Relaxed surfaces of SnMg9Zn10Te20 (I-4)

Miller indices refer to the conventional cell with roughly a = 14.1 Å, c = 12.6 Å. A slab's termination, or an adsorbate's site, needn't be the most stable one. Unless it was free, the lattice is the bulk crystal's, which may come from another functional.

A (310) slab (27 Mg, 3 Sn, 60 Te and 30 Zn atoms), relaxed in r2SCAN with the first 40 atoms held:
120
Lattice="12.5361 0 0 -6.2681 22.4669 0 0 0 25.9527" pbc="T T F"
Zn 6.279 0.045 11.73
Te 10.949 2.311 11.697
Zn -0.011 4.453 11.725
Te 4.72 6.859 11.653
Te -1.528 11.278 11.715
Mg 6.259 13.482 11.728
Te 4.705 15.815 11.679
Te -1.717 20.502 11.692
Te 4.74 2.202 11.826
Mg 6.277 4.536 11.773
Mg 0.009 8.944 11.768
Zn 6.257 9.027 11.816
Te 4.681 11.169 11.844
Zn 0.011 13.435 11.811
Te -1.717 15.445 11.849
Sn 0 17.973 11.771
Zn 6.268 17.973 11.771
Mg 6.259 22.465 11.813
Te -1.548 6.621 11.888
Te 4.705 20.132 11.862
Te 1.717 4.415 13.735
Te -4.705 17.882 13.929
Te 1.548 22.35 13.898
Zn 3.184 2.223 13.986
Mg 9.343 2.222 13.989
Mg 3.193 6.768 13.993
Zn 9.352 6.771 13.994
Te 7.797 8.931 13.973
Mg -3.134 11.233 14.017
Zn 3.134 11.233 14.017
Te 1.587 13.406 13.953
Zn -3.184 15.696 14.041
Mg 3.193 15.698 14.042
Mg -3.193 20.245 14.046
Zn 3.184 20.244 14.048
Te 1.548 0.117 14.136
Te 7.832 4.585 14.105
Te 1.587 9.061 14.082
Te 7.797 13.536 14.061
Te 1.717 18.052 14.299
Sn 6.618 8.946 7.014
Te 4.617 2.358 7.095
Te -1.732 6.835 7.096
Te 4.682 11.17 7.115
Te -1.672 15.792 7.09
Te 4.67 20.305 7.052
Te 10.801 2.149 7.2
Te -1.717 11.13 7.236
Te 4.632 15.529 7.187
Te -1.717 20.128 7.23
Te 4.665 6.723 7.271
Mg 5.835 0.02 7.834
Mg -0.466 4.511 7.798
Zn 5.861 13.347 7.826
Zn -0.451 17.941 7.809
Mg 5.831 17.938 7.818
Zn 5.838 4.489 7.879
Zn -0.485 8.947 7.87
Mg -0.434 13.48 7.875
Zn 5.817 22.464 7.851
Te 1.746 17.883 9.182
Mg -3.149 15.717 9.43
Zn 3.232 15.663 9.413
Mg 3.234 20.24 9.425
Zn -3.143 20.264 9.431
Zn 9.454 2.246 9.455
Mg 3.167 2.288 9.464
Te 7.886 4.424 9.489
Zn 3.204 6.781 9.452
Mg 9.445 6.768 9.519
Te 1.576 8.9 9.456
Zn -3.059 11.189 9.499
Mg 3.2 11.176 9.462
Te 7.877 13.357 9.459
Te -4.705 22.441 9.486
Te 7.9 0.065 9.634
Te 1.603 4.606 9.586
Te 7.846 9.073 9.699
Te 1.634 13.524 9.675
Te -4.663 18.064 9.656
Te 4.738 2.329 16.13
Te -1.531 6.835 16.103
Te 4.73 11.299 16.141
Te -1.515 15.805 16.113
Te 4.79 20.332 16.167
Mg 6.291 0 16.287
Te 10.939 2.129 16.304
Zn 6.313 4.489 16.325
Te 4.718 6.643 16.329
Zn 0.106 8.965 16.32
Te -1.507 11.133 16.297
Zn 6.331 13.442 16.317
Mg 0.039 13.482 16.324
Te 4.764 15.628 16.349
Mg 6.31 17.98 16.323
Te -1.534 20.126 16.303
Zn 0.092 0.033 16.39
Mg 6.275 8.978 16.363
Zn 0.06 17.962 16.419
Sn 0.307 4.474 16.5
Zn 8.892 2.187 17.918
Mg 8.97 6.717 17.949
Zn 8.977 11.173 17.895
Mg -3.556 15.725 17.944
Zn 2.687 15.674 17.927
Zn -3.577 20.206 17.924
Mg 2.699 20.184 17.942
Mg 2.685 11.2 17.967
Mg 2.927 2.294 18.216
Zn 2.832 6.638 18.151
Te 7.73 13.348 18.542
Te 7.681 4.372 18.573
Te 1.45 8.819 18.568
Te -4.768 22.409 18.6
Te 7.703 0.036 18.677
Te 7.76 9.049 18.704
Te 1.465 13.54 18.701
Te 1.445 17.837 18.652
Te -4.78 18.058 18.692
Te 2 4.567 19.379

A (111) slab (27 Mg, 3 Sn, 60 Te and 30 Zn atoms), relaxed in r2SCAN with the first 43 atoms held:
120
Lattice="18.9488 0 0 8.2936 17.0374 0 0 0 25.9405" pbc="T T F"
Zn 11.695 2.547 10.879
Mg 6.429 11.111 10.94
Te 15.282 8.515 11.08
Mg 14.925 5.738 11.282
Te 4.814 2.947 11.392
Zn 9.526 14.212 11.352
Te 10.156 16.786 11.375
Te 18.545 11.662 11.638
Zn 4.427 0.332 11.71
Mg 17.981 8.921 11.718
Te 7.702 6.233 11.82
Te 21.728 14.631 11.923
Zn 21.161 12.029 12.033
Mg 7.467 3.468 12.101
Te 16.44 0.757 12.195
Te 11.247 9.661 12.347
Sn 10.655 6.664 12.484
Zn 24.276 15.183 12.484
Te 19.549 4.042 12.673
Te 14.368 12.459 12.667
Mg 19.094 1.293 12.939
Zn 13.837 9.859 12.871
Te 17.413 15.601 12.985
Te 3.819 7.146 13.15
Zn 16.899 13.005 13.243
Mg 3.318 4.399 13.26
Te 12.182 1.88 13.41
Te 7.079 10.166 13.494
Mg 20.085 16.157 13.612
Zn 6.39 7.593 13.678
Te 10.039 13.371 13.825
Te 15.472 4.965 13.917
Mg 14.894 2.224 14.016
Zn 9.6 10.771 14.103
Te 13.213 16.641 14.212
Te 18.61 7.972 14.28
Zn 18.056 5.367 14.444
Te 21.81 11.013 14.393
Mg 12.729 13.886 14.444
Te 8.12 2.752 14.736
Zn 21.17 8.473 14.799
Mg 7.61 -0.001 14.86
Te 24.756 14.44 15
Te 5.822 2.758 7.023
Te 19.603 11.251 7.1
Te 22.606 14.315 7.422
Te 9.01 6.147 7.466
Te 12.138 8.96 7.895
Te 17.503 0.541 8.024
Mg 8.162 3.705 8.07
Te 15.243 11.961 8.172
Zn 21.771 12.087 8.28
Sn 1.433 0.485 8.439
Te 1.689 3.407 8.376
Zn 19.571 9.2 8.43
Te 4.781 6.672 8.525
Zn 4.213 4.145 8.631
Zn 11.201 6.711 8.634
Te 18.333 15.245 8.597
Mg 24.885 15.112 8.665
Te 7.798 9.804 9.015
Zn 14.297 9.75 8.987
Mg 17.832 12.56 8.996
Te 13.259 1.353 9.174
Zn 7.272 7.258 9.18
Mg 6.208 1.435 9.279
Mg 20.99 15.675 9.298
Te 16.423 4.351 9.45
Te 10.855 13.132 9.402
Mg 10.421 10.406 9.608
Zn 15.82 1.801 9.704
Zn 18.91 4.363 10.041
Te 19.529 7.313 10.02
Mg 13.538 13.18 9.961
Te 14.263 15.94 10.105
Te 9.026 2.063 10.26
Te 22.641 10.7 10.329
Mg 22.266 7.883 10.448
Zn 16.902 16.263 10.441
Te 12.258 5.16 10.468
Te 6.935 13.847 10.918
Te 14.44 8.818 15.29
Mg 24.424 11.651 15.257
Zn 10.742 2.985 15.381
Te 11.496 5.526 15.416
Te 0.854 0.507 15.545
Te 17.541 12.131 15.705
Mg 8.528 14.809 15.722
Zn 6.324 4.23 15.78
Zn 14.056 6.207 15.828
Te 3.898 3.46 15.875
Zn 3.554 0.681 16.22
Te 6.986 6.694 16.215
Mg 17.072 9.34 16.244
Te 20.672 15.143 16.249
Zn 23.114 15.971 16.185
Mg 9.662 7.271 16.25
Zn 18.051 2.032 16.552
Mg 12.817 10.526 16.574
Te 15.507 1.375 16.72
Te 10.126 9.938 16.663
Sn 20.33 12.125 16.722
Mg 21.187 5.404 16.87
Zn 15.974 13.816 16.898
Te 18.554 4.533 16.995
Te 13.425 13.12 17.114
Mg 5.208 8.522 17.266
Zn 18.89 16.732 17.296
Te 21.522 8.011 17.421
Te 16.4 16.229 17.541
Mg 13.571 3.163 17.68
Zn 8.402 11.624 17.697
Te 11.057 2.147 17.866
Te 5.913 11.053 17.948
Zn 11.542 14.809 18.099
Mg 16.889 6.434 18.312
Te 9.093 13.987 18.335
Te 14.288 5.656 18.398
Te 3.972 0.095 18.641
Te 17.585 8.908 18.819

A (110) slab (18 Mg, 2 Sn, 40 Te and 20 Zn atoms), relaxed in r2SCAN with the first 52 atoms held:
80
Lattice="11.8423 0 0 -5.207 10.6361 0 0 0 36.4532" pbc="T T F"
Te 8.535 0.262 12.213
Zn 5.076 4.234 12.221
Te -0.16 5.617 12.173
Mg -3.54 9.586 12.215
Te 4.183 6.603 13.045
Mg 5.921 0 13.203
Zn -2.604 5.318 13.203
Te 0.774 1.342 13.361
Zn 10.096 1.103 14.185
Te 5.007 2.463 14.193
Mg 1.641 6.353 14.191
Te -3.409 7.644 14.232
Te 9.294 3.461 15.118
Zn 2.553 2.161 15.178
Mg 5.81 7.388 15.178
Te 0.704 8.75 15.282
Te 4.708 9.815 16
Zn -1.784 8.487 16.161
Mg 6.747 3.19 16.256
Te 1.74 4.459 16.255
Te 2.798 0.278 17.026
Mg -0.897 4.323 17.207
Zn 2.363 9.548 17.205
Te 5.818 5.601 17.343
Sn 0 0 18.227
Zn 3.318 5.318 18.227
Te -1.898 6.747 18.173
Te 6.894 1.262 18.28
Te 2.472 7.688 19.11
Mg 4.277 1.095 19.246
Zn 7.537 6.321 19.249
Te -0.98 2.636 19.427
Te 3.24 3.524 20.199
Mg -0.102 7.462 20.197
Zn 8.407 2.13 20.292
Te 6.745 8.544 20.453
Te 7.549 4.48 21.171
Zn 0.818 3.243 21.276
Mg 4.081 8.467 21.276
Te -0.978 9.869 21.336
Te 8.364 0.299 22.221
Mg 4.985 4.267 22.262
Te 0.01 5.58 22.26
Zn -3.448 9.552 22.268
Te 0.865 1.285 23.092
Zn 5.921 0 23.25
Mg -2.604 5.318 23.25
Te 4.092 6.66 23.408
Mg 10.166 1.035 24.238
Zn 1.571 6.421 24.233
Te -3.518 7.781 24.24
Te 5.115 2.326 24.28
Te 2.457 0.726 7.319
Sn 1.774 3.513 7.765
Te 6.746 1.62 8.093
Zn 0.45 0.268 8.931
Zn 4.36 1.24 9.094
Te -0.812 2.543 9.066
Te 2.614 7.587 9.248
Mg 1.828 10.125 9.642
Te 6.717 8.695 10.117
Mg 8.331 2.472 10.226
Te 3.375 3.368 10.312
Zn 0.509 7.561 10.674
Te -0.856 9.796 11.026
Zn 4.309 8.485 11.155
Mg 0.783 3.148 11.28
Te 7.497 4.799 11.298
Mg 2.387 2.8 24.819
Te 1.195 8.927 25.168
Te 9.126 3.462 25.378
Zn 4.802 7.569 25.708
Zn 6.581 3.952 25.769
Mg -1.268 8.174 25.792
Te 1.431 4.821 26.376
Te 5.466 9.883 26.491
Zn -1.133 5.059 26.73
Mg 7.413 7.731 26.969
Te 5.559 5.661 27.334
Te -1.969 7.044 28.16
